Relaxed point defects in BaMoO4 (I41/a)

Each is one defect in a periodic cell, named by the atoms that it adds and removes. Nearby atoms may have rearranged, and its site needn't be the most stable one. Unless it was free, the lattice is the bulk crystal's, which may come from another functional.

One interstitial H atom (Ba10HMo10O40, charge -1), loosely relaxed in r2SCAN:
61
Lattice="8.4244 2.8081 -6.3782 -2.8081 8.4244 -6.3782 8.4244 2.8081 6.3782" pbc="T T T"
O 6.318 11.292 -10.175
O 7.756 8.228 -9.059
O 9.129 11.385 -9.034
Mo 8.449 6.934 -8.069
Ba 5.672 9.783 -7.919
O 9.854 7.545 -7.199
O 7.169 6.4 -6.964
O 4.19 7.643 -6.903
H 8.361 9.739 -6.739
O 7.13 3.501 -5.778
O 4.129 4.908 -5.791
O 3.947 10.551 -5.849
O 9.706 4.906 -5.747
O 1.437 9.123 -5.75
O 10.157 10.189 -5.519
O 6.611 9.529 -5.402
Mo 8.406 9.825 -5.009
Mo 2.828 4.236 -4.792
Mo 8.424 4.171 -4.771
Ba 0.006 7.011 -4.777
Ba 11.154 7.18 -4.835
Mo 2.736 9.847 -4.782
Ba 5.729 7.107 -4.699
Ba 11.118 12.526 -4.71
O 8.732 8.319 -4.087
O 8.137 11.344 -4.076
O 2.13 5.536 -3.815
O 3.493 8.572 -3.809
O 13.368 11.065 -3.78
O 3.513 2.986 -3.749
O 7.727 5.42 -3.734
O 10.604 5.617 -2.659
O 0.596 2.739 -2.631
O 11.888 8.546 -2.57
O 6.295 2.879 -2.546
O 4.963 5.503 -2.549
O 6.244 8.451 -2.388
O 10.609 11.164 -2.4
Mo 11.242 4.276 -1.694
Ba 2.805 1.418 -1.6
Mo 5.633 4.194 -1.562
Ba 2.802 7.036 -1.566
Ba 8.437 6.991 -1.596
Ba 14.066 7.018 -1.586
Mo 5.591 9.812 -1.485
Mo 11.277 9.814 -1.494
O 9.885 3.636 -0.77
O 4.309 3.53 -0.585
O 6.956 4.871 -0.591
O 12.521 4.871 -0.621
O 6.921 10.533 -0.557
O 9.958 9.1 -0.546
O 4.261 9.184 -0.504
O 4.455 6.294 0.555
O 9.963 6.311 0.617
O 6.98 7.711 0.628
Ba 8.514 4.006 1.548
Mo 5.687 6.989 1.606
O 4.885 2.724 2.605
O 6.346 5.675 2.595
O 7.776 2.646 3.814

One interstitial H atom (Ba28HMo28O112, charge +1), loosely relaxed in r2SCAN:
169
Lattice="0 -5.6162 -12.7563 -2.8081 14.0406 -6.3782 14.0406 -2.8081 6.3782" pbc="T T T"
O -2.229 8.184 -16.675
O 0.666 2.914 -15.345
O -0.663 5.545 -15.343
O 0.64 8.478 -15.334
Mo -0.004 4.225 -14.359
Mo -0.011 -1.419 -14.348
Ba 2.819 7.009 -14.342
O 4.31 3.528 -13.383
O -1.316 3.562 -13.372
O 1.3 4.882 -13.361
O 6.91 4.889 -13.385
O 1.296 -0.769 -13.347
O -1.312 9.108 -13.341
O 6.904 2.058 -12.163
O 9.906 6.365 -12.199
O 1.299 7.693 -12.15
O 1.262 -3.607 -12.099
O 4.288 0.717 -12.135
O 1.299 2.06 -12.143
O -1.285 6.299 -12.099
O 4.32 6.348 -12.146
Mo -0.048 -4.291 -11.181
Mo 5.604 -4.199 -11.163
Ba 2.806 -1.414 -11.154
Ba 8.434 -1.366 -11.157
Mo -0.003 1.382 -11.158
Mo 5.604 1.389 -11.162
Mo 11.273 1.557 -11.159
Ba 2.814 4.2 -11.163
Ba 8.302 4.186 -11.174
Mo 5.622 7.028 -11.159
Mo 0.018 7.011 -11.135
H 11.333 4.482 -10.471
O 10.705 3.053 -10.3
O 6.257 -5.52 -10.185
O 4.908 -2.918 -10.159
O 0.66 0.055 -10.188
O 6.291 0.099 -10.166
O -0.672 2.681 -10.161
O 4.96 2.708 -10.174
O 6.288 5.731 -10.152
O -0.675 8.315 -10.16
O 4.949 8.341 -10.186
O 11.903 0.292 -10.112
O 0.714 5.724 -10.142
O 9.088 -5.493 -8.993
O 2.025 -3.039 -9.033
O 7.744 -2.886 -8.98
O 3.471 0.074 -8.961
O 9.124 0.153 -8.959
O 2.131 2.683 -8.972
O 3.488 5.705 -8.952
O 9.168 5.712 -9.015
O 2.149 8.317 -8.973
O 7.782 8.308 -8.987
O 7.783 2.73 -8.936
O -2.117 11.354 -8.934
Mo 2.778 -4.25 -7.979
Mo 8.42 -4.192 -7.994
Ba -0.001 -1.4 -7.969
Ba 5.613 -1.406 -7.968
Ba 11.239 -1.379 -7.974
Mo 2.804 1.387 -7.973
Ba 0.01 4.206 -7.965
Ba 5.609 4.21 -7.957
Mo 2.812 7.015 -7.972
Mo 8.464 6.999 -8.01
Ba 0.032 9.814 -7.998
Ba 5.636 9.818 -7.98
Mo 8.422 1.413 -7.94
Ba 11.23 4.161 -7.805
O 7.12 -4.874 -7.006
O 12.742 -4.92 -6.969
O 4.073 -3.52 -7.021
O 9.731 -3.528 -7.006
O 1.499 0.718 -6.982
O 7.105 0.725 -6.982
O 4.11 2.07 -6.994
O 7.168 6.318 -7.017
O 1.504 6.357 -6.975
O -1.505 7.722 -6.972
O 4.12 7.693 -6.99
O 9.761 7.676 -7.016
O 1.537 11.943 -7.031
O 9.72 2.077 -6.933
O 9.743 -6.353 -5.769
O 1.507 -2.085 -5.788
O 7.12 -2.081 -5.772
O 12.73 -2.081 -5.78
O 4.105 -0.722 -5.777
O 9.72 -0.729 -5.781
O 1.507 3.527 -5.775
O 7.134 3.538 -5.752
O 4.106 4.889 -5.767
O 7.144 9.125 -5.784
O 1.515 9.159 -5.761
O -1.458 10.51 -5.824
O 4.135 10.483 -5.777
O 9.727 4.913 -5.722
Ba 5.615 -4.213 -4.803
Ba 11.213 -4.193 -4.798
Mo 2.805 -1.404 -4.792
Mo 8.422 -1.404 -4.783
Ba -0.005 1.405 -4.781
Ba 5.612 1.413 -4.783
Mo 2.8 4.213 -4.781
Ba -0.012 7.038 -4.779
Ba 5.636 7.002 -4.794
Ba 11.24 7.046 -4.764
Mo 2.841 9.801 -4.781
Mo 8.429 9.822 -4.79
Ba 0.167 12.586 -4.815
Ba 11.237 1.375 -4.748
Mo 8.425 4.214 -4.746
O 13.35 -5.836 -3.795
O 3.486 -2.712 -3.813
O 9.11 -2.708 -3.802
O 2.123 -0.111 -3.793
O 7.75 -0.098 -3.793
O 3.476 2.911 -3.79
O 9.113 2.913 -3.766
O 2.107 5.51 -3.796
O 7.735 5.505 -3.754
O 3.507 8.486 -3.802
O 9.109 8.532 -3.783
O 2.184 11.104 -3.776
O 6.326 -2.697 -2.628
O 11.909 -2.72 -2.578
O 4.937 -0.098 -2.613
O 10.551 -0.111 -2.57
O 0.673 2.896 -2.575
O 6.291 2.913 -2.578
O 11.915 2.916 -2.567
O -0.679 5.515 -2.569
O 4.926 5.512 -2.581
O 10.567 5.538 -2.573
O 6.304 8.516 -2.599
O 4.942 11.121 -2.609
Mo 5.639 -1.401 -1.641
Mo 11.235 -1.414 -1.587
Ba 2.818 1.4 -1.612
Ba 8.43 1.422 -1.584
Mo 5.611 4.215 -1.59
Mo 11.242 4.231 -1.589
Ba 2.793 7.004 -1.597
Ba 8.434 7.031 -1.588
Mo 5.613 9.816 -1.619
Mo 11.241 9.848 -1.572
O 9.938 -2.091 -0.592
O 1.292 -0.701 -0.554
O 6.925 -0.72 -0.634
O 12.537 -0.733 -0.602
O 4.31 3.533 -0.599
O 9.933 3.584 -0.59
O 6.913 4.897 -0.601
O 9.936 9.181 -0.579
O 12.548 -3.551 0.604
O 4.303 0.745 0.593
O 9.932 0.755 0.614
O 6.917 2.099 0.624
O 12.541 2.099 0.598
O 9.931 6.481 0.693
Ba 8.413 -1.396 1.575
Mo 11.238 1.435 1.594
O 10.552 -2.907 2.561
O 11.916 0.136 2.59
O 10.576 2.759 2.571
O 13.369 -2.891 3.819
Ba 11.187 -1.389 4.737
